Relaxed surfaces of ZnO2Ag2 (P41212)

Miller indices refer to the conventional cell with roughly a = 5.9 Å, c = 8.1 Å. A slab's termination, or an adsorbate's site, needn't be the most stable one. Unless it was free, the lattice is the bulk crystal's, which may come from another functional.

A (100) slab (16 Ag, 16 O and 8 Zn atoms), relaxed in r2SCAN:
40
Lattice="5.9574 0 0 0 7.9654 0 0 0 26.2753" pbc="T T F"
Ag 3.683 6.687 7.551
O 1.645 7.614 7.887
Ag 0.08 0.947 8.547
O 5.267 5.62 8.642
Ag 2.993 1.072 8.702
O 2.331 4.383 8.733
Zn 1.244 5.975 8.899
Zn 4.198 4.095 8.963
O 4.582 2.297 9.431
Ag 1.462 3.006 10.074
Ag 4.525 7.008 10.213
O 1.405 6.346 10.894
Zn 4.715 1.973 11.44
O 0.717 1.657 11.587
Ag 2.947 4.996 11.594
O 3.687 0.357 11.719
Ag 5.925 4.995 11.707
Zn 1.718 0.017 11.882
O 4.423 3.639 12.414
Ag 1.488 2.994 13.08
Ag 4.469 6.977 13.196
O 1.535 7.622 13.862
Zn 4.239 4 14.394
Ag 0.032 1.013 14.568
O 2.27 4.339 14.557
Ag 3.01 1.013 14.681
O 5.241 5.64 14.688
Zn 1.243 5.956 14.835
O 4.552 2.364 15.381
Ag 1.433 3.025 16.062
Ag 4.496 6.989 16.201
O 1.375 6.28 16.844
Zn 1.759 0.112 17.312
Zn 4.713 1.992 17.376
O 3.626 0.4 17.542
O 0.691 1.637 17.633
Ag 2.965 5.054 17.573
Ag 5.877 4.93 17.729
O 4.313 3.632 18.388
Ag 2.275 2.705 18.724

A (100) slab (16 Ag, 16 O and 8 Zn atoms), relaxed in r2SCAN with the first 17 atoms held:
40
Lattice="5.9574 0 0 0 7.9654 0 0 0 25.6319" pbc="T T F"
Zn 4.246 3.983 10.743
Ag 0.02 1.004 10.936
O 2.276 4.328 10.934
Ag 2.998 0.987 10.994
O 5.255 5.628 10.997
Zn 1.267 5.974 11.188
O 4.499 2.337 11.752
Ag 1.518 2.978 12.435
Ag 4.439 6.961 12.474
O 1.458 6.32 13.157
Zn 4.69 1.991 13.722
O 0.703 1.646 13.913
Ag 2.959 4.97 13.915
O 3.681 0.346 13.976
Ag 5.938 4.987 13.973
Zn 1.711 0 14.166
O 4.437 3.637 14.731
O 1.448 6.272 7.405
Ag 2.947 5.01 7.989
Ag 5.933 5.017 8.038
O 0.679 1.643 8.104
Zn 1.682 0.016 8.202
Zn 4.771 1.851 8.217
O 3.595 0.439 8.255
O 4.429 3.689 8.734
Ag 1.502 3.013 9.418
Ag 4.482 6.966 9.473
O 1.511 7.627 10.267
Ag 1.502 2.966 15.414
Ag 4.47 6.934 15.442
O 1.54 7.657 16.187
Zn 1.267 5.848 16.646
Zn 4.214 3.899 16.684
Ag 5.894 0.886 16.961
O 2.304 4.322 17.022
O 5.339 5.498 16.99
Ag 2.951 1.09 17.129
O 4.582 2.337 17.806
Ag 0.692 3.245 18.1
Ag 4.132 6.853 18.215

A (210) slab (32 Ag, 32 O and 16 Zn atoms), relaxed in r2SCAN:
80
Lattice="7.9654 0 0 0 13.3212 0 0 0 25.1266" pbc="T T F"
O 0.353 10.215 7.313
Ag 0.277 12.231 7.518
Ag 2.978 12.676 7.931
Zn 1.942 9.687 8.12
O 5.882 2.661 8.217
Ag 2.456 6.035 8.325
Ag 1.299 2.208 8.394
Zn 4.268 3.327 8.429
Ag 4.938 8.674 8.468
O 3.648 10.368 8.509
O 7.929 0.636 8.599
O 2.582 3.896 8.565
O 6.259 7.064 8.615
O 1.693 7.92 8.885
Ag 7.155 4.069 9.148
Ag 7.09 10.298 9.102
Zn 6.153 1.004 9.273
O 4.558 13.236 9.438
Zn 7.913 7.285 9.518
Ag 5.012 5.972 9.847
Ag 1.12 12.775 10.072
O 0.455 5.393 10.231
Zn 4.17 11.368 10.171
Ag 3.211 1.271 10.411
Ag 3.108 7.973 10.55
Zn 2.047 4.364 10.598
O 5.802 10.559 10.841
O 6.45 1.651 11.165
Ag 1.156 9.969 11.172
Ag 5.158 3.347 11.28
O 3.763 4.985 11.299
O 7.778 8.282 11.253
O 2.53 11.618 11.251
O 1.813 2.587 11.428
Ag 7.073 11.945 11.837
Ag 7.094 5.352 11.924
Zn 6.106 8.944 11.979
Zn 0.155 1.827 12.139
O 4.456 7.943 12.263
Ag 5.112 0.6 12.47
Ag 1.13 7.316 12.615
O 0.474 13.293 12.822
Zn 4.137 6.089 12.945
Zn 2.123 12.293 13.106
Ag 3.111 2.564 13.161
Ag 3.09 9.292 13.248
O 5.795 5.328 13.657
O 7.746 2.931 13.786
Ag 1.175 4.568 13.805
O 6.513 9.619 13.834
O 3.796 12.955 13.832
O 2.467 6.264 13.92
Ag 5.139 11.268 13.913
O 1.819 10.678 14.244
Zn 6.029 3.551 14.486
Ag 7.091 13.264 14.535
Ag 7.193 6.644 14.674
O 4.438 2.523 14.854
Zn 0.187 9.869 14.914
Ag 5.103 8.461 15.013
Ag 1.03 1.943 15.238
Zn 3.931 0.631 15.566
O 0.575 8.001 15.646
Zn 2.171 6.911 15.812
Ag 3.172 3.847 15.937
Ag 3.107 10.939 15.982
O 5.676 13.316 16.199
O 2.277 0.852 16.47
O 6.565 4.02 16.52
O 3.946 7.28 16.485
O 7.63 10.868 16.576
Ag 0.955 12.563 16.617
Zn 0.285 4.588 16.656
Ag 5.282 5.707 16.691
Ag 6.439 1.88 16.759
O 1.899 5.254 16.868
Zn 5.925 11.55 16.964
Ag 6.961 8.561 17.153
Ag 4.26 9.006 17.566
O 4.336 11.021 17.772

A (201) slab (32 Ag, 32 O and 16 Zn atoms), relaxed in r2SCAN with the first 29 atoms held:
80
Lattice="5.9574 0 0 0 17.0082 0 0 0 26.4992" pbc="T T F"
Zn 1.267 3.953 11.229
Ag 1.518 0.71 11.348
Ag 1.46 9.23 11.354
Zn 1.711 14.322 11.926
O 3.681 14.713 11.869
Ag 0.02 6.847 12.043
Ag 2.998 6.81 12.091
Zn 4.69 16.343 12.208
O 0.703 15.952 12.265
Ag 4.439 4.426 12.78
Ag 4.497 12.947 12.786
Zn 4.246 9.704 12.905
O 1.458 3.587 13.195
O 2.276 9.961 13.205
O 4.499 7.809 13.274
Ag 2.959 2.057 13.432
Ag 5.938 2.053 13.492
O 4.437 0.523 13.729
O 5.255 11.157 13.719
O 1.521 13.308 13.65
Zn 1.267 11.414 14.019
Ag 1.518 8.171 14.138
Ag 1.46 16.691 14.144
Zn 1.711 4.775 14.716
O 3.681 5.165 14.659
Ag 0.02 14.308 14.833
Ag 2.998 14.271 14.881
Zn 4.69 6.795 14.998
O 0.703 6.405 15.055
O 1.347 5.515 7.615
Ag 5.263 6.528 7.571
Ag 2.914 4.092 7.807
Ag 5.929 3.924 7.876
O 2.371 11.976 8.102
O 1.651 15.437 8.119
O 4.368 2.625 8.153
Ag 1.518 1.72 8.558
Ag 1.332 10.21 8.563
Zn 1.837 13.66 8.625
O 3.693 7.232 8.968
Zn 1.774 6.734 9.088
Ag 3.128 16.341 9.241
Ag 0.126 16.355 9.196
O 0.691 8.373 9.374
Ag 3.533 11.3 9.687
Zn 4.757 8.485 9.852
Ag 4.428 5.381 10.004
Ag 4.671 13.99 9.96
Zn 4.265 2.219 10.079
O 4.603 0.297 10.394
O 0.963 13.481 10.374
O 2.336 2.496 10.515
Ag 0.124 11.617 10.779
O 1.529 5.855 10.865
O 5.277 3.645 10.977
O 4.638 9.995 10.983
Ag 4.506 3.417 15.614
Zn 4.303 0.229 15.727
Ag 4.558 11.835 15.654
O 2.324 0.435 16.018
O 1.683 11.193 15.963
Ag 3.097 9.531 16.129
O 4.479 15.3 16.067
Zn 1.216 1.936 16.358
O 5.318 1.656 16.454
O 1.658 3.786 16.499
O 3.981 7.697 16.535
Ag 1.74 7.123 16.961
Ag 1.573 15.741 16.997
Zn 1.844 12.693 17.14
Ag 0.608 9.857 17.261
Zn 4.964 14.058 17.477
Ag 0.184 4.79 17.644
O 3.714 12.659 17.61
Ag 3.134 4.756 17.71
O 0.813 14.017 17.93
Zn 4.866 7.445 18.28
Ag 4.335 10.809 18.433
O 4.664 5.681 18.767
O 5.456 9.096 18.843

A (111) slab (24 Ag, 24 O and 12 Zn atoms), relaxed in r2SCAN with the first 26 atoms held:
60
Lattice="8.425 0 0 4.2125 9.0107 0 0 0 25.7691" pbc="T T F"
Zn 8.425 5.91 10.944
O 7.891 7.782 10.924
O 1.528 0.996 10.976
Ag 5.3 0.168 11.133
Ag 3.125 4.679 11.121
O 6.897 1.607 11.3
Zn 6.005 3.312 11.597
O 6.897 5.016 11.894
Ag 3.125 1.944 12.072
Ag 5.3 6.455 12.061
O 9.953 5.627 12.217
Zn 8.425 0.713 12.25
O 3.678 7.852 12.27
Ag 9.485 3.691 13.028
Ag 7.365 8.229 12.967
O 4.747 2.903 13.109
Zn 10.845 6.832 13.459
O 8.959 1.751 13.809
Ag 5.272 0.963 13.89
Ag 7.365 5.436 13.951
O 3.678 5.813 14.648
Zn 4.213 3.94 14.667
O 9.953 8.037 14.7
Ag 7.337 2.71 14.845
Ag 5.3 7.209 14.857
O 6.897 8.649 15.023
O 7.888 0.968 7.244
Ag 9.462 2.318 7.381
O 2.663 3.623 7.598
Zn 4.209 8.262 7.722
O 11.056 7.09 8.08
Zn 10.561 5.292 8.205
Ag 9.441 8.467 8.29
Ag 7.27 3.958 8.513
O 3.68 0.779 8.645
O 5.678 7.511 8.568
Zn 3.811 2.611 8.733
Ag 7.278 1.308 9.232
Ag 5.239 5.635 9.249
O 9.039 4.947 9.393
Zn 6.643 8.746 9.698
O 4.819 3.714 9.978
Ag 9.491 2.939 10.168
Ag 11.518 7.422 10.23
Zn 1.739 1.337 15.364
O 2.629 3.074 15.682
Ag 7.345 0.092 15.883
O 5.776 3.658 15.923
Ag 9.451 4.429 15.903
Zn 8.44 7.827 16.014
O 7.915 5.897 16.073
Ag 11.083 6.52 16.62
Ag 5.245 1.783 16.81
Zn 6.275 5.325 16.854
O 0.681 0.783 17.014
Ag 3.567 4.073 17.471
O 8.946 8.919 17.518
Ag 4.875 7.776 17.678
Ag 2.745 0.596 17.779
O 4.914 5.714 18.062
